Relaxed surfaces of AlTa6Bi (P4/mmm)

Miller indices refer to the conventional cell with roughly a = 3.4 Å, c = 40.7 Å. A slab's termination, or an adsorbate's site, needn't be the most stable one. Unless it was free, the lattice is the bulk crystal's, which may come from another functional.

A (001) slab (3 Al, 3 Bi and 18 Ta atoms), relaxed in r2SCAN with the first 19 atoms held:
24
Lattice="3.4003 0 0 0 3.4003 0 0 0 52.2549" pbc="T T F"
Ta 0 0 12.49
Ta 1.7 1.7 13.971
Ta 0 0 15.571
Ta 1.7 1.7 17.193
Ta 0 0 18.714
Al 1.7 1.7 20.176
Ta 0 0 21.634
Ta 1.7 1.7 23.16
Ta 0 0 24.777
Ta 1.7 1.7 26.305
Al 0 0 27.762
Ta 1.7 1.7 29.219
Ta 0 0 30.748
Ta 1.7 1.7 32.364
Ta 0 0 33.89
Al 1.7 1.7 35.348
Ta 0 0 36.81
Ta 1.7 1.7 38.331
Ta 0 0 39.953
Bi 1.7 1.7 7.622
Bi 1.7 1.7 10.746
Ta 1.7 1.7 41.559
Ta 0 0 42.999
Bi 1.7 1.7 44.844

A (111) slab (15 Al, 15 Bi and 90 Ta atoms), relaxed in r2SCAN with the first 43 atoms held:
120
Lattice="4.8087 0 0 2.4044 40.6952 0 0 0 26.7077" pbc="T T F"
Ta 2.404 5.691 11.219
Al 4.809 7.146 11.305
Ta 2.404 8.606 11.392
Ta 4.809 10.125 11.482
Ta 2.404 11.744 11.577
Ta 4.809 13.341 11.672
Ta 2.404 14.82 11.759
Bi 4.809 16.587 11.864
Bi 4.809 19.85 12.057
Bi 4.809 23.114 12.25
Ta 2.404 24.881 12.355
Ta 4.809 26.36 12.442
Ta 2.404 27.957 12.537
Ta 4.809 29.576 12.633
Ta 2.404 31.094 12.723
Al 4.809 32.554 12.809
Ta 2.404 34.01 12.895
Ta 4.809 35.533 12.985
Ta 2.404 37.147 13.081
Ta 4.809 38.672 13.171
Ta 2.404 0.886 13.343
Al 2.404 40.127 13.257
Ta 4.809 2.412 13.434
Ta 2.404 4.025 13.529
Ta 4.809 5.549 13.619
Al 2.404 7.004 13.705
Ta 4.809 8.464 13.792
Ta 2.404 9.983 13.882
Ta 4.809 11.602 13.978
Ta 2.404 13.199 14.072
Ta 4.809 14.678 14.16
Bi 2.404 16.445 14.264
Bi 2.404 19.708 14.457
Bi 2.404 22.972 14.65
Ta 4.809 24.739 14.755
Ta 2.404 26.217 14.843
Ta 4.809 27.815 14.937
Ta 2.404 29.434 15.033
Ta 4.809 30.952 15.123
Al 2.404 32.412 15.209
Ta 4.809 33.868 15.295
Ta 2.404 35.391 15.386
Ta 4.809 37.005 15.481
Bi 4.808 24.352 6.447
Ta 2.404 25.452 7.58
Al 4.809 32.922 7.678
Ta 4.808 26.904 7.821
Ta 2.404 28.39 7.906
Ta 4.808 29.954 7.974
Ta 2.404 31.464 8.069
Al 2.404 40.441 8.106
Ta 2.404 34.322 8.252
Ta 4.808 35.901 8.306
Ta 2.404 37.395 8.397
Ta 4.808 38.989 8.525
Al 2.404 7.282 8.632
Ta 2.404 1.143 8.696
Ta 4.808 2.746 8.75
Bi 2.405 16.273 8.708
Ta 2.404 4.246 8.862
Ta 4.808 5.803 8.946
Ta 4.808 8.734 9.095
Ta 2.404 10.233 9.194
Ta 4.808 11.837 9.305
Ta 2.404 13.366 9.381
Ta 4.81 14.862 9.453
Bi 2.404 23.294 9.618
Ta 4.808 25.018 9.833
Bi 2.404 19.866 10.052
Ta 2.404 26.569 10.08
Ta 4.808 28.188 10.229
Ta 2.404 29.795 10.297
Ta 4.808 31.314 10.31
Ta 4.808 34.16 10.438
Al 2.404 32.724 10.482
Ta 2.404 35.686 10.637
Ta 4.808 37.307 10.729
Ta 2.404 38.858 10.72
Ta 4.808 1.004 10.881
Al 4.808 40.27 10.933
Ta 2.404 2.543 11.086
Ta 4.808 4.167 11.176
Ta 2.404 38.547 15.645
Al 4.808 39.975 15.587
Ta 4.808 0.695 15.798
Ta 2.404 2.247 15.786
Ta 4.808 3.868 15.877
Al 4.808 6.826 16.032
Ta 2.404 5.394 16.078
Ta 2.404 8.24 16.205
Ta 4.808 9.749 16.215
Ta 2.404 11.356 16.29
Ta 4.808 12.963 16.448
Bi 4.807 20.851 16.64
Ta 2.404 14.469 16.69
Bi 4.809 16.159 16.916
Ta 2.404 24.736 17.107
Ta 4.809 26.231 17.117
Ta 2.405 27.731 17.213
Ta 4.809 29.333 17.326
Bi 2.402 19.065 17.431
Ta 2.404 30.827 17.42
Ta 2.404 33.741 17.588
Ta 4.808 35.296 17.682
Ta 2.405 36.814 17.797
Ta 4.809 38.419 17.845
Al 4.809 32.272 17.889
Ta 2.404 0.568 17.992
Ta 4.808 2.159 18.119
Ta 2.404 3.651 18.209
Ta 4.808 5.224 18.265
Bi 4.809 23.585 18.271
Ta 4.808 8.084 18.441
Al 2.404 39.814 18.42
Ta 2.404 9.579 18.558
Ta 4.808 11.118 18.626
Ta 2.404 12.608 18.718
Al 2.404 6.618 18.837
Ta 4.808 14.049 18.962
Bi 2.404 15.173 20.075

A (101) slab (12 Al, 12 Bi and 72 Ta atoms), relaxed in r2SCAN with the first 40 atoms held:
96
Lattice="3.4003 0 0 0 40.7662 0 0 0 29.1838" pbc="T T F"
Bi 1.7 16.558 11.84
Ta 0 37.224 11.863
Bi 1.7 19.816 12.112
Al 0 40.199 12.112
Ta 0 2.408 12.361
Bi 1.7 23.074 12.385
Ta 0 5.539 12.623
Ta 1.7 26.314 12.656
Ta 0 8.45 12.867
Ta 1.7 29.525 12.925
Ta 0 11.582 13.129
Al 1.7 32.498 13.174
Ta 0 14.652 13.386
Ta 1.7 35.472 13.423
Ta 1.7 38.605 13.685
Ta 1.7 0.743 13.928
Ta 1.7 3.877 14.19
Ta 0 24.696 14.227
Al 1.7 6.85 14.439
Ta 0 27.766 14.484
Ta 1.7 9.823 14.688
Ta 0 30.899 14.746
Ta 1.7 13.034 14.957
Ta 0 33.809 14.99
Bi 1.7 16.274 15.228
Ta 0 36.94 15.252
Bi 1.7 19.532 15.501
Al 0 39.915 15.501
Ta 0 2.124 15.75
Bi 1.7 22.79 15.773
Ta 0 5.255 16.012
Ta 1.7 26.03 16.045
Ta 0 8.166 16.255
Ta 1.7 29.241 16.313
Ta 0 11.298 16.518
Al 1.7 32.214 16.562
Ta 0 14.368 16.775
Ta 1.7 35.188 16.811
Ta 1.7 38.321 17.073
Ta 1.7 0.459 17.317
Ta 0 25.921 7.399
Ta 0 28.548 7.896
Ta 0 31.58 8.091
Bi 1.7 16.531 8.185
Ta 0 34.331 8.295
Bi 1.7 23.704 8.506
Ta 0 37.319 8.686
Al 0 40.468 8.904
Bi 1.7 19.558 9.068
Ta 0 2.833 9.211
Ta 0 5.923 9.327
Ta 1.7 26.763 9.322
Ta 0 8.673 9.587
Ta 1.7 29.952 9.571
Al 1.7 32.818 9.834
Ta 0 11.869 9.987
Ta 0 14.799 10.009
Ta 1.7 35.676 10.06
Ta 1.7 38.814 10.256
Ta 1.7 1.105 10.51
Ta 1.7 4.249 10.805
Ta 0 24.958 10.754
Al 1.7 7.143 11.081
Ta 0 28.108 11.122
Ta 1.7 10.057 11.284
Ta 0 31.218 11.388
Ta 1.7 13.3 11.615
Ta 0 34.073 11.657
Ta 1.7 3.559 17.582
Ta 0 24.283 17.678
Ta 0 27.466 17.847
Al 1.7 6.533 17.875
Ta 1.7 9.5 18.035
Ta 0 30.612 18.156
Ta 1.7 12.774 18.344
Ta 0 33.624 18.404
Bi 1.7 19.55 18.552
Ta 0 36.741 18.652
Bi 1.7 15.957 18.849
Al 0 39.628 18.862
Ta 0 1.736 19.144
Ta 1.7 25.748 19.153
Ta 0 4.839 19.432
Ta 1.7 28.933 19.419
Bi 1.7 22.683 19.623
Ta 0 7.911 19.679
Ta 0 10.987 19.777
Al 1.7 31.993 19.781
Ta 1.7 35.088 20.007
Ta 0 13.944 20.287
Ta 1.7 38.115 20.393
Ta 1.7 0.086 20.629
Ta 1.7 3.138 20.762
Al 1.7 6.246 21.03
Ta 1.7 9.363 21.24
Ta 1.7 12.263 21.53

A (112) slab (15 Al, 15 Bi and 90 Ta atoms), relaxed in r2SCAN with the first 50 atoms held:
120
Lattice="4.8087 0 0 0 40.9078 0 0 0 28.4576" pbc="T T F"
Bi 0 19.323 11.841
Al 0 39.777 11.841
Ta 2.404 0.317 12.012
Ta 0 1.834 12.192
Bi 0 22.57 12.225
Ta 2.404 3.439 12.382
Ta 2.404 24.328 12.433
Ta 0 4.955 12.561
Ta 0 25.799 12.608
Al 2.404 6.403 12.733
Ta 2.404 27.388 12.796
Ta 0 7.855 12.905
Ta 0 28.999 12.986
Ta 2.404 9.366 13.084
Ta 2.404 30.509 13.165
Ta 0 10.976 13.274
Al 0 31.961 13.337
Ta 2.404 12.565 13.462
Ta 2.404 33.409 13.508
Ta 0 14.036 13.636
Ta 0 34.925 13.688
Bi 2.404 15.794 13.844
Ta 2.404 36.53 13.878
Ta 0 38.047 14.057
Bi 2.404 19.041 14.229
Al 2.404 39.495 14.229
Ta 0 0.034 14.4
Ta 2.404 1.552 14.58
Bi 2.404 22.287 14.613
Ta 0 3.157 14.77
Ta 0 24.045 14.821
Ta 2.404 4.672 14.949
Ta 2.404 25.516 14.995
Al 0 6.12 15.121
Ta 0 27.105 15.183
Ta 2.404 7.572 15.292
Ta 2.404 28.716 15.374
Ta 0 9.083 15.471
Ta 0 30.226 15.553
Ta 2.404 10.694 15.662
Al 2.404 31.679 15.725
Ta 0 12.283 15.85
Ta 0 33.127 15.896
Ta 2.404 13.753 16.024
Ta 2.404 34.642 16.076
Bi 0 15.511 16.232
Ta 0 36.247 16.266
Ta 2.404 37.765 16.445
Bi 0 18.758 16.616
Al 0 39.212 16.616
Bi 0 24.158 6.501
Ta 2.404 25.185 7.705
Ta 0 26.619 8.026
Ta 2.404 28.103 8.199
Al 0 32.632 8.233
Ta 0 29.654 8.353
Ta 2.404 31.154 8.542
Ta 2.404 33.99 8.89
Ta 0 35.564 9.03
Al 2.404 40.113 9.138
Ta 2.404 37.05 9.22
Ta 0 38.619 9.393
Bi 2.404 22.921 9.601
Ta 0 0.576 9.733
Ta 2.404 2.154 9.907
Bi 2.404 19.796 9.934
Ta 0 24.622 9.936
Ta 0 3.667 10.092
Al 0 6.703 10.068
Ta 2.404 5.218 10.28
Ta 2.404 26.155 10.266
Ta 0 27.757 10.503
Ta 2.404 8.121 10.616
Bi 0 15.618 10.597
Ta 2.404 29.356 10.668
Ta 0 9.609 10.806
Ta 0 30.869 10.769
Ta 2.404 11.197 11.009
Al 2.404 32.268 11.025
Ta 0 33.705 11.063
Ta 0 12.717 11.176
Ta 2.404 14.214 11.332
Ta 2.404 35.217 11.352
Ta 0 36.832 11.531
Ta 2.404 38.379 11.624
Ta 2.404 40.61 16.834
Ta 0 1.25 16.927
Ta 2.404 2.865 17.105
Ta 2.404 23.867 17.126
Ta 0 25.365 17.282
Ta 0 4.376 17.395
Al 2.404 5.814 17.433
Ta 2.404 26.884 17.449
Ta 0 7.213 17.688
Ta 0 28.473 17.652
Ta 2.404 8.725 17.79
Ta 2.404 29.96 17.841
Bi 0 22.463 17.861
Ta 0 10.324 17.954
Ta 2.404 11.926 18.191
Ta 2.404 32.864 18.178
Al 0 31.378 18.389
Ta 0 34.414 18.366
Ta 0 13.459 18.521
Bi 2.404 18.286 18.524
Ta 2.404 35.927 18.551
Ta 0 37.506 18.724
Bi 2.404 15.16 18.857
Ta 0 40.37 19.065
Ta 2.404 1.031 19.237
Al 2.404 38.876 19.32
Ta 0 2.517 19.428
Ta 2.404 4.091 19.568
Ta 2.404 6.928 19.915
Ta 0 8.428 20.105
Al 0 5.45 20.224
Ta 2.404 9.978 20.259
Ta 0 11.463 20.431
Ta 2.404 12.896 20.752
Bi 0 13.924 21.956

A (110) slab (15 Al, 15 Bi and 90 Ta atoms), relaxed in r2SCAN with the first 24 atoms held:
120
Lattice="4.8087 0 0 0 40.6241 0 0 0 24.5175" pbc="T T F"
Al 0 0 12.259
Ta 2.404 1.457 12.259
Ta 0 2.985 12.259
Ta 2.404 4.602 12.259
Ta 0 6.128 12.259
Al 2.404 7.586 12.259
Ta 0 9.048 12.259
Ta 2.404 10.569 12.259
Ta 0 12.191 12.259
Ta 2.404 13.792 12.259
Ta 0 15.273 12.259
Bi 2.404 17.043 12.259
Bi 2.404 20.312 12.259
Bi 2.404 23.581 12.259
Ta 0 25.352 12.259
Ta 2.404 26.833 12.259
Ta 0 28.433 12.259
Ta 2.404 30.055 12.259
Ta 0 31.576 12.259
Al 2.404 33.038 12.259
Ta 0 34.497 12.259
Ta 2.404 36.023 12.259
Ta 0 37.639 12.259
Ta 2.404 39.167 12.259
Bi 2.404 16.283 6.508
Bi 2.404 24.341 6.508
Al 0 0 7.098
Al 2.404 7.523 7.117
Al 2.404 33.101 7.117
Ta 0 14.978 7.456
Ta 0 25.646 7.456
Ta 2.404 1.427 7.604
Ta 0 3.025 7.569
Ta 2.404 4.518 7.57
Ta 0 6.094 7.603
Ta 0 8.964 7.591
Ta 2.404 10.471 7.568
Ta 0 12.031 7.591
Ta 2.404 13.533 7.584
Ta 2.404 27.091 7.584
Ta 0 28.593 7.591
Ta 2.404 30.154 7.568
Ta 0 31.66 7.591
Ta 0 34.53 7.603
Ta 2.404 36.106 7.57
Ta 0 37.599 7.569
Ta 2.404 39.198 7.604
Bi 2.404 20.312 7.964
Bi 0 16.958 9.62
Bi 0 23.667 9.62
Ta 2.404 15.248 9.734
Ta 2.404 25.376 9.734
Ta 0 1.421 9.798
Ta 2.404 6.132 9.8
Ta 2.404 8.987 9.834
Ta 2.404 31.637 9.834
Ta 2.404 34.492 9.8
Ta 0 39.203 9.798
Al 2.404 0 9.932
Ta 2.404 2.97 9.904
Ta 0 4.594 9.908
Al 0 7.561 9.924
Ta 0 10.496 9.908
Ta 2.404 12.103 9.922
Ta 0 13.716 9.882
Bi 0 20.312 9.881
Ta 0 26.908 9.882
Ta 2.404 28.521 9.922
Ta 0 30.128 9.908
Al 0 33.063 9.924
Ta 0 36.03 9.908
Ta 2.404 37.655 9.904
Al 2.404 0 14.585
Ta 2.404 2.97 14.613
Ta 0 4.594 14.61
Al 0 7.561 14.594
Ta 0 10.496 14.61
Ta 2.404 12.103 14.595
Ta 0 13.716 14.635
Bi 0 20.312 14.636
Ta 0 26.908 14.635
Ta 2.404 28.521 14.595
Ta 0 30.128 14.61
Al 0 33.063 14.594
Ta 0 36.03 14.61
Ta 2.404 37.655 14.613
Ta 0 1.421 14.719
Ta 2.404 6.132 14.717
Ta 2.404 8.987 14.683
Ta 2.404 31.637 14.683
Ta 2.404 34.492 14.717
Ta 0 39.203 14.719
Ta 2.404 15.248 14.784
Ta 2.404 25.376 14.784
Bi 0 16.958 14.897
Bi 0 23.667 14.897
Bi 2.404 20.312 16.553
Ta 2.404 1.427 16.913
Ta 0 3.025 16.948
Ta 2.404 4.518 16.948
Ta 0 6.094 16.914
Ta 0 8.964 16.926
Ta 2.404 10.471 16.949
Ta 0 12.031 16.927
Ta 2.404 13.533 16.933
Ta 2.404 27.091 16.933
Ta 0 28.593 16.927
Ta 2.404 30.154 16.949
Ta 0 31.66 16.926
Ta 0 34.53 16.914
Ta 2.404 36.106 16.948
Ta 0 37.599 16.948
Ta 2.404 39.198 16.913
Ta 0 14.978 17.061
Ta 0 25.646 17.061
Al 0 0 17.419
Al 2.404 7.523 17.401
Al 2.404 33.101 17.401
Bi 2.404 16.283 18.01
Bi 2.404 24.341 18.01

A (113) slab (15 Al, 15 Bi and 90 Ta atoms), relaxed in r2SCAN with the first 71 atoms held:
120
Lattice="4.8087 0 0 2.4044 41.2595 0 0 0 30.3283" pbc="T T F"
Ta 4.809 33.125 11.726
Al 2.404 5.788 11.756
Ta 4.809 7.228 12.011
Ta 2.404 34.627 11.992
Bi 4.809 21.957 12.185
Ta 2.404 8.725 12.277
Ta 4.809 36.218 12.275
Ta 2.404 23.7 12.494
Ta 2.404 37.723 12.542
Ta 4.809 10.322 12.561
Ta 2.404 11.898 12.841
Ta 4.809 25.158 12.753
Al 4.809 39.158 12.797
Ta 2.404 26.734 13.033
Ta 4.809 13.356 13.099
Ta 2.404 40.593 13.052
Ta 2.404 0.838 13.319
Ta 4.809 28.331 13.316
Bi 2.404 15.099 13.409
Ta 4.809 2.429 13.601
Ta 2.404 29.829 13.582
Al 4.809 31.268 13.838
Ta 2.404 3.932 13.868
Bi 2.404 18.318 13.98
Al 4.809 5.367 14.123
Ta 2.404 32.704 14.093
Ta 2.404 6.807 14.379
Ta 4.809 34.207 14.36
Ta 4.809 8.305 14.645
Bi 2.404 21.537 14.552
Ta 2.404 35.798 14.642
Ta 2.404 9.902 14.928
Ta 4.809 23.28 14.861
Ta 4.809 37.303 14.909
Ta 2.404 24.738 15.12
Ta 4.809 11.477 15.208
Al 2.404 38.738 15.164
Ta 4.809 26.313 15.4
Ta 4.809 40.172 15.419
Ta 2.404 12.936 15.467
Ta 4.809 0.417 15.686
Ta 2.404 27.911 15.684
Bi 4.809 14.679 15.776
Ta 4.809 29.408 15.95
Ta 2.404 2.009 15.969
Ta 4.809 3.511 16.235
Al 2.404 30.848 16.205
Bi 4.809 17.898 16.348
Al 2.404 4.947 16.49
Ta 4.809 32.284 16.46
Ta 4.809 6.387 16.746
Ta 2.404 33.786 16.727
Bi 4.809 21.116 16.919
Ta 2.404 7.885 17.012
Ta 4.809 35.378 17.01
Ta 2.404 22.859 17.229
Ta 4.809 9.482 17.295
Ta 2.404 36.882 17.277
Ta 4.809 24.318 17.488
Al 4.809 38.317 17.531
Ta 2.404 11.057 17.575
Ta 4.809 12.515 17.834
Ta 2.404 25.893 17.767
Ta 2.404 39.752 17.786
Ta 2.404 -0.003 18.053
Bi 2.404 14.258 18.144
Ta 4.809 27.49 18.051
Ta 4.809 1.588 18.336
Ta 2.404 28.988 18.317
Ta 2.404 3.091 18.603
Al 4.809 30.428 18.573
Bi 4.809 23.934 6.526
Ta 2.405 24.89 7.787
Ta 4.809 26.287 8.203
Ta 2.405 27.75 8.464
Ta 4.81 29.266 8.723
Al 4.808 32.235 8.798
Ta 2.404 30.734 8.997
Ta 2.404 33.546 9.483
Bi 2.404 22.556 9.587
Ta 4.808 35.091 9.735
Ta 4.809 24.191 10.002
Ta 2.404 36.587 10.006
Al 2.404 39.629 10.143
Ta 4.809 38.142 10.282
Ta 2.405 25.667 10.41
Ta 4.809 27.244 10.764
Ta 4.809 40.979 10.789
Bi 2.405 18.853 10.989
Ta 2.405 28.831 11.024
Ta 4.809 1.288 11.056
Ta 4.809 30.327 11.213
Ta 2.404 2.778 11.333
Al 2.404 31.715 11.532
Ta 4.809 4.302 11.585
Bi 4.809 17.138 11.938
Bi 2.404 17.494 18.272
Ta 2.405 31.915 18.743
Al 4.809 4.501 18.796
Ta 4.809 33.438 18.996
Ta 2.404 5.891 19.117
Ta 4.809 7.389 19.301
Ta 2.405 34.928 19.273
Ta 4.809 36.496 19.54
Ta 2.404 8.975 19.568
Ta 4.808 10.561 19.914
Ta 4.81 39.334 20.046
Al 2.405 37.847 20.185
Ta 2.404 12.032 20.32
Ta 2.404 40.887 20.323
Ta 2.405 1.126 20.593
Ta 4.808 2.67 20.847
Bi 4.808 13.675 20.781
Ta 4.809 5.486 21.329
Al 2.404 3.982 21.525
Ta 2.403 6.949 21.612
Ta 4.809 8.47 21.86
Ta 2.404 9.94 22.115
Ta 4.809 11.326 22.546
Bi 2.404 12.291 23.803

A (101) slab (12 Al, 12 Bi and 72 Ta atoms), relaxed in r2SCAN with the first 36 atoms held:
96
Lattice="3.4003 0 0 0 40.7662 0 0 0 28.4172" pbc="T T F"
Bi 1.7 16.558 11.84
Ta 0 37.224 11.863
Bi 1.7 19.816 12.112
Al 0 40.199 12.112
Ta 0 2.408 12.361
Bi 1.7 23.074 12.385
Ta 0 5.539 12.623
Ta 1.7 26.314 12.656
Ta 0 8.45 12.867
Ta 1.7 29.525 12.925
Ta 0 11.582 13.129
Al 1.7 32.498 13.174
Ta 0 14.652 13.386
Ta 1.7 35.472 13.423
Ta 1.7 38.605 13.685
Ta 1.7 0.743 13.928
Ta 1.7 3.877 14.19
Ta 0 24.696 14.227
Al 1.7 6.85 14.439
Ta 0 27.766 14.484
Ta 1.7 9.823 14.688
Ta 0 30.899 14.746
Ta 1.7 13.034 14.957
Ta 0 33.809 14.99
Bi 1.7 16.274 15.228
Ta 0 36.94 15.252
Bi 1.7 19.532 15.501
Al 0 39.915 15.501
Ta 0 2.124 15.75
Bi 1.7 22.79 15.773
Ta 0 5.255 16.012
Ta 1.7 26.03 16.045
Ta 0 8.166 16.255
Ta 1.7 29.241 16.313
Ta 0 11.298 16.518
Al 1.7 32.214 16.562
Ta 0 25.905 7.408
Al 1.7 7.334 7.871
Ta 0 28.539 7.895
Bi 1.7 16.695 8.012
Ta 0 31.569 8.087
Ta 1.7 10.401 8.25
Ta 0 34.323 8.292
Ta 1.7 13.576 8.491
Bi 1.7 23.686 8.514
Ta 0 37.294 8.682
Al 0 40.423 8.897
Bi 1.7 19.755 9.067
Ta 0 2.764 9.181
Ta 0 5.64 9.189
Ta 1.7 26.756 9.325
Ta 0 8.685 9.485
Ta 1.7 29.946 9.57
Ta 0 11.876 9.81
Al 1.7 32.81 9.831
Ta 0 15.073 9.937
Ta 1.7 35.663 10.062
Ta 1.7 38.793 10.263
Ta 1.7 1.052 10.522
Ta 1.7 4.143 10.839
Ta 0 24.952 10.756
Al 1.7 7.069 11.004
Ta 0 28.106 11.122
Ta 1.7 10.075 11.312
Ta 0 31.216 11.388
Ta 1.7 13.353 11.592
Ta 0 34.066 11.656
Ta 1.7 35.239 16.808
Ta 0 14.414 16.861
Ta 1.7 38.389 17.031
Ta 1.7 0.462 17.258
Ta 1.7 3.631 17.616
Ta 0 24.289 17.678
Ta 0 27.471 17.846
Al 1.7 6.554 17.875
Ta 1.7 9.467 18.035
Ta 0 30.623 18.152
Ta 1.7 12.639 18.316
Ta 0 33.665 18.387
Bi 1.7 19.592 18.547
Ta 0 36.801 18.625
Al 0 39.691 18.854
Ta 0 1.821 19.081
Bi 1.7 15.717 19.091
Ta 1.7 25.76 19.15
Ta 1.7 28.946 19.416
Ta 0 4.987 19.489
Ta 0 7.955 19.566
Bi 1.7 22.653 19.599
Ta 0 10.857 19.75
Al 1.7 32.028 19.752
Ta 1.7 35.153 19.98
Ta 0 13.513 20.216
Ta 1.7 38.165 20.37
Ta 1.7 0.205 20.594
Ta 1.7 3.165 20.731

A (113) slab (15 Al, 15 Bi and 90 Ta atoms), relaxed in r2SCAN with the first 76 atoms held:
120
Lattice="4.8087 0 0 2.4044 41.2595 0 0 0 30.8998" pbc="T T F"
Ta 4.809 33.125 11.726
Al 2.404 5.788 11.756
Ta 4.809 7.228 12.011
Ta 2.404 34.627 11.992
Bi 4.809 21.957 12.185
Ta 2.404 8.725 12.277
Ta 4.809 36.218 12.275
Ta 2.404 23.7 12.494
Ta 2.404 37.723 12.542
Ta 4.809 10.322 12.561
Ta 2.404 11.898 12.841
Ta 4.809 25.158 12.753
Al 4.809 39.158 12.797
Ta 2.404 26.734 13.033
Ta 4.809 13.356 13.099
Ta 2.404 40.593 13.052
Ta 2.404 0.838 13.319
Ta 4.809 28.331 13.316
Bi 2.404 15.099 13.409
Ta 4.809 2.429 13.601
Ta 2.404 29.829 13.582
Al 4.809 31.268 13.838
Ta 2.404 3.932 13.868
Bi 2.404 18.318 13.98
Al 4.809 5.367 14.123
Ta 2.404 32.704 14.093
Ta 2.404 6.807 14.379
Ta 4.809 34.207 14.36
Ta 4.809 8.305 14.645
Bi 2.404 21.537 14.552
Ta 2.404 35.798 14.642
Ta 2.404 9.902 14.928
Ta 4.809 23.28 14.861
Ta 4.809 37.303 14.909
Ta 2.404 24.738 15.12
Ta 4.809 11.477 15.208
Al 2.404 38.738 15.164
Ta 4.809 26.313 15.4
Ta 4.809 40.172 15.419
Ta 2.404 12.936 15.467
Ta 4.809 0.417 15.686
Ta 2.404 27.911 15.684
Bi 4.809 14.679 15.776
Ta 4.809 29.408 15.95
Ta 2.404 2.009 15.969
Ta 4.809 3.511 16.235
Al 2.404 30.848 16.205
Bi 4.809 17.898 16.348
Al 2.404 4.947 16.49
Ta 4.809 32.284 16.46
Ta 4.809 6.387 16.746
Ta 2.404 33.786 16.727
Bi 4.809 21.116 16.919
Ta 2.404 7.885 17.012
Ta 4.809 35.378 17.01
Ta 2.404 22.859 17.229
Ta 4.809 9.482 17.295
Ta 2.404 36.882 17.277
Ta 4.809 24.318 17.488
Al 4.809 38.317 17.531
Ta 2.404 11.057 17.575
Ta 4.809 12.515 17.834
Ta 2.404 25.893 17.767
Ta 2.404 39.752 17.786
Ta 2.404 -0.003 18.053
Bi 2.404 14.258 18.144
Ta 4.809 27.49 18.051
Ta 4.809 1.588 18.336
Ta 2.404 28.988 18.317
Ta 2.404 3.091 18.603
Al 4.809 30.428 18.573
Bi 2.404 17.477 18.715
Ta 2.404 31.864 18.828
Al 4.809 4.527 18.858
Ta 2.404 5.967 19.113
Ta 4.809 33.366 19.094
Bi 4.809 23.95 6.514
Ta 2.405 24.904 7.778
Ta 4.809 26.298 8.197
Ta 2.404 27.759 8.462
Ta 4.808 29.272 8.725
Al 4.808 32.239 8.797
Ta 2.404 30.739 8.995
Ta 2.404 33.548 9.482
Bi 2.404 22.584 9.578
Ta 4.808 35.091 9.735
Ta 4.809 24.202 9.992
Ta 2.404 36.588 10.006
Al 2.405 39.629 10.142
Ta 4.809 38.142 10.282
Ta 2.405 25.672 10.406
Ta 4.809 27.248 10.763
Ta 4.809 40.98 10.789
Ta 2.404 28.834 11.024
Ta 4.809 1.287 11.056
Ta 4.808 30.329 11.213
Ta 2.403 2.778 11.334
Al 2.404 31.716 11.531
Ta 4.809 4.303 11.586
Ta 4.814 7.423 19.326
Ta 2.404 34.919 19.283
Ta 2.409 8.995 19.589
Ta 4.808 36.481 19.553
Ta 4.822 10.569 19.881
Ta 4.809 39.331 20.046
Al 2.404 37.84 20.179
Ta 2.422 12.04 20.312
Ta 2.405 40.888 20.324
Ta 2.404 1.138 20.591
Bi 4.831 13.735 20.655
Ta 4.806 2.674 20.863
Bi 5.459 16.836 21.296
Ta 4.805 5.532 21.371
Al 2.402 4.021 21.506
Ta 2.407 6.999 21.624
Ta 4.826 8.552 21.878
Ta 2.428 10.014 22.162
Ta 4.84 11.428 22.46
Bi 2.863 15.783 23.019
Bi 2.421 12.633 23.621

A (100) slab (12 Al, 12 Bi and 72 Ta atoms), relaxed in r2SCAN with the first 48 atoms held:
96
Lattice="3.4003 0 0 0 40.6241 0 0 0 26.801" pbc="T T F"
Al 0 0 10.85
Ta 0 2.985 10.85
Ta 0 6.128 10.85
Ta 0 9.048 10.85
Ta 0 12.191 10.85
Ta 0 15.273 10.85
Ta 0 25.352 10.85
Ta 0 28.433 10.85
Ta 0 31.576 10.85
Ta 0 34.497 10.85
Ta 0 37.639 10.85
Ta 1.7 1.457 12.55
Ta 1.7 4.602 12.55
Al 1.7 7.586 12.55
Ta 1.7 10.569 12.55
Ta 1.7 13.792 12.55
Bi 1.7 17.043 12.55
Bi 1.7 20.312 12.55
Bi 1.7 23.581 12.55
Ta 1.7 26.833 12.55
Ta 1.7 30.055 12.55
Al 1.7 33.038 12.55
Ta 1.7 36.023 12.55
Ta 1.7 39.167 12.55
Al 0 0 14.251
Ta 0 2.985 14.251
Ta 0 6.128 14.251
Ta 0 9.048 14.251
Ta 0 12.191 14.251
Ta 0 15.273 14.251
Ta 0 25.352 14.251
Ta 0 28.433 14.251
Ta 0 31.576 14.251
Ta 0 34.497 14.251
Ta 0 37.639 14.251
Ta 1.7 1.457 15.951
Ta 1.7 4.602 15.951
Al 1.7 7.586 15.951
Ta 1.7 10.569 15.951
Ta 1.7 13.792 15.951
Bi 1.7 17.043 15.951
Bi 1.7 20.312 15.951
Bi 1.7 23.581 15.951
Ta 1.7 26.833 15.951
Ta 1.7 30.055 15.951
Al 1.7 33.038 15.951
Ta 1.7 36.023 15.951
Ta 1.7 39.167 15.951
Ta 0 14.716 7.387
Ta 0 25.908 7.387
Ta 0 6.194 7.519
Ta 0 8.957 7.543
Ta 0 31.667 7.543
Ta 0 34.431 7.519
Al 0 0 7.631
Ta 0 12.033 7.611
Ta 0 28.591 7.611
Ta 0 3.146 7.669
Ta 0 37.478 7.669
Bi 1.7 16.801 8.744
Bi 1.7 23.823 8.744
Ta 1.7 1.534 9.116
Ta 1.7 10.467 9.147
Ta 1.7 30.157 9.147
Ta 1.7 39.09 9.116
Ta 1.7 4.681 9.153
Al 1.7 7.573 9.174
Ta 1.7 13.663 9.194
Ta 1.7 26.961 9.194
Al 1.7 33.051 9.174
Ta 1.7 35.943 9.153
Bi 1.7 20.312 9.523
Al 0 0 17.624
Ta 0 12.214 17.627
Ta 0 28.41 17.627
Ta 0 2.898 17.657
Ta 0 6.026 17.668
Ta 0 9.05 17.673
Ta 0 15.409 17.731
Ta 0 25.215 17.731
Ta 0 31.574 17.673
Ta 0 34.598 17.668
Ta 0 37.726 17.657
Bi 1.7 20.312 18.977
Ta 1.7 4.431 19.144
Ta 1.7 10.623 19.067
Ta 1.7 13.827 19.074
Ta 1.7 26.798 19.074
Ta 1.7 30.002 19.067
Ta 1.7 36.193 19.144
Al 1.7 7.535 19.176
Al 1.7 33.089 19.176
Ta 1.7 1.379 19.274
Ta 1.7 39.245 19.274
Bi 1.7 16.855 19.787
Bi 1.7 23.769 19.787
